Relaxed point defects in CaGa2S4 (P21/c)

Each is one defect in a periodic cell, named by the atoms that it adds and removes. Nearby atoms may have rearranged, and its site needn't be the most stable one. Unless it was free, the lattice is the bulk crystal's, which may come from another functional.

Be in place of one Ga atom (BeCa24Ga47S96, atomic moments summing to 0.7 μB), loosely relaxed in r2SCAN:
168
Lattice="-9.5425 0 6.4709 2.6984 0 12.9469 0 27.1354 0" pbc="T T T"
S -0.031 17.102 0.45
S -0.085 24.467 0.539
Ca 0.098 5.151 0.68
Be -0.284 1.83 1.52
S -2.31 6.845 1.603
Ga -0.735 15.324 1.718
S -1.822 0.432 1.814
Ga -2.96 23.082 2.371
Ca -1.263 18.814 2.572
S -1.044 3.413 2.726
S -1.027 10.92 2.685
Ca -3.578 1.967 3.585
Ga -3.212 14.972 3.585
Ga -5.338 20.772 3.742
S -1.161 23.611 3.687
S -1.262 16.215 3.78
Ca -1.02 8.307 3.882
S -4.562 22.868 4.03
Ga 0.661 4.041 4.062
S -5.012 16.221 4.122
S -3.506 19.555 4.46
S -3.934 26.361 4.637
S -0.261 26.847 4.605
Ga -1.552 11.804 4.748
S -3.454 6.699 4.839
S -3.295 13.18 4.946
S 0.022 20.275 4.864
Ga -1.917 25.359 4.942
S -6.768 12.769 5.062
S 0.494 12.767 5.064
S -7.182 5.969 5.248
S 0.076 5.962 5.228
S -5.677 2.622 5.589
Ga -4.104 17.64 5.605
S -6.135 9.279 5.666
S 1.132 9.274 5.667
Ca -2.403 21.887 5.811
S -2.181 2.664 5.941
Ga -5.353 7.187 5.959
S -2.258 10.028 6.013
Ga -0.224 1.462 6.1
Ca -7.047 15.477 6.094
Ca 0.215 15.478 6.095
Ga -7.511 1.421 6.179
Ca -4.787 11.636 6.836
Ga -4.357 25.741 6.818
S -2.314 17.101 6.923
Ga -6.483 19.934 6.978
Ga 0.779 19.936 6.979
S -2.394 24.504 7.013
Ca -2.164 5.259 7.13
Ga -7.733 9.474 7.333
Ga -0.466 9.485 7.328
S -5.704 17.844 7.269
S -6.144 24.475 7.332
S 1.103 24.505 7.348
S -4.646 21.147 7.695
S -5.061 14.356 7.877
Ga -2.678 1.747 7.999
S -8.526 13.959 8.006
S -1.264 13.961 8.006
S -4.589 6.869 8.076
S -8.379 20.435 8.098
S -1.117 20.434 8.101
S -4.424 0.372 8.2
Ga -3.018 15.322 8.189
S -0.615 0.781 8.263
S -7.967 0.861 8.338
S -8.332 7.565 8.47
S -1.061 7.578 8.482
S -6.822 10.904 8.81
S 0.442 10.909 8.811
Ga -5.255 23.057 8.829
S -7.244 4.279 8.903
S -0.002 4.269 8.914
Ca -3.545 18.805 9.049
Ga -6.488 6.371 9.196
Ga 0.773 6.365 9.202
S -3.308 10.925 9.156
S -3.378 3.514 9.274
Ca -8.144 25.288 9.27
Ga -8.617 12.154 9.353
Ga -1.355 12.157 9.354
Ca -0.92 25.226 9.351
Ca -5.95 1.925 10.053
Ca 1.383 1.935 10.122
Ga -5.496 14.972 10.056
Ga 1.766 14.972 10.059
S -3.464 23.615 10.142
Ga -7.623 20.773 10.214
Ga -0.362 20.766 10.217
S -3.543 16.21 10.253
Ca -3.309 8.321 10.362
S -6.849 22.869 10.495
S 0.415 22.862 10.502
Ga -1.588 4.074 10.585
S -7.293 16.222 10.595
S -0.032 16.222 10.599
S -5.789 19.557 10.932
S 1.474 19.555 10.933
S -6.227 26.359 11.13
Ga -3.832 11.81 11.22
S 1.048 26.372 11.171
S -2.431 26.761 11.205
S -5.73 6.705 11.313
S 1.531 6.69 11.316
S -2.26 20.277 11.337
S -5.579 13.18 11.416
S 1.684 13.18 11.418
Ga -4.174 25.388 11.41
S -1.786 12.771 11.535
S -2.201 5.978 11.721
S -0.694 2.636 12.073
S -7.947 2.658 12.06
S -1.149 9.282 12.143
Ga -6.385 17.642 12.077
Ga 0.877 17.641 12.08
Ca -4.691 21.892 12.273
S -4.464 2.63 12.406
Ga -7.638 7.175 12.424
Ga -0.362 7.192 12.437
S -4.536 10.035 12.488
Ga -2.513 1.411 12.571
Ca -2.066 15.48 12.571
Ca -7.064 11.638 13.31
Ca 0.197 11.643 13.312
Ga -6.616 25.729 13.31
S -4.594 17.102 13.395
Ga 0.704 25.763 13.37
Ga -1.504 19.943 13.454
S -4.667 24.491 13.477
Ca -4.454 5.241 13.606
S -7.982 17.847 13.743
S -0.722 17.853 13.745
Ga -2.748 9.487 13.807
S -1.137 24.571 13.882
S -6.932 21.159 14.164
S 0.324 21.174 14.164
S -7.343 14.358 14.349
S -0.081 14.36 14.352
Ga -4.937 1.749 14.483
S -6.877 6.851 14.543
S -3.548 13.958 14.477
S -3.4 20.441 14.573
S -6.667 0.355 14.705
Ga -5.299 15.323 14.661
S -2.865 0.795 14.764
S -3.346 7.578 14.951
S -1.839 10.912 15.287
Ga -7.54 23.065 15.301
S -2.296 4.276 15.383
Ca -5.822 18.809 15.519
S -5.589 10.918 15.631
S -5.664 3.513 15.746
Ga -1.51 6.364 15.67
Ga -3.639 12.156 15.828
Ca -3.229 25.24 15.823
S -5.755 23.63 16.614
S -5.824 16.212 16.725
Ca -5.591 8.308 16.841
Ga -3.874 4.054 17.071
Ga -6.114 11.804 17.694
S -4.678 26.757 17.746
S -4.537 20.279 17.809
Ga -6.435 25.407 17.901
Ca -6.964 21.887 18.746
S -6.787 2.569 18.969
S -6.823 10.03 18.96
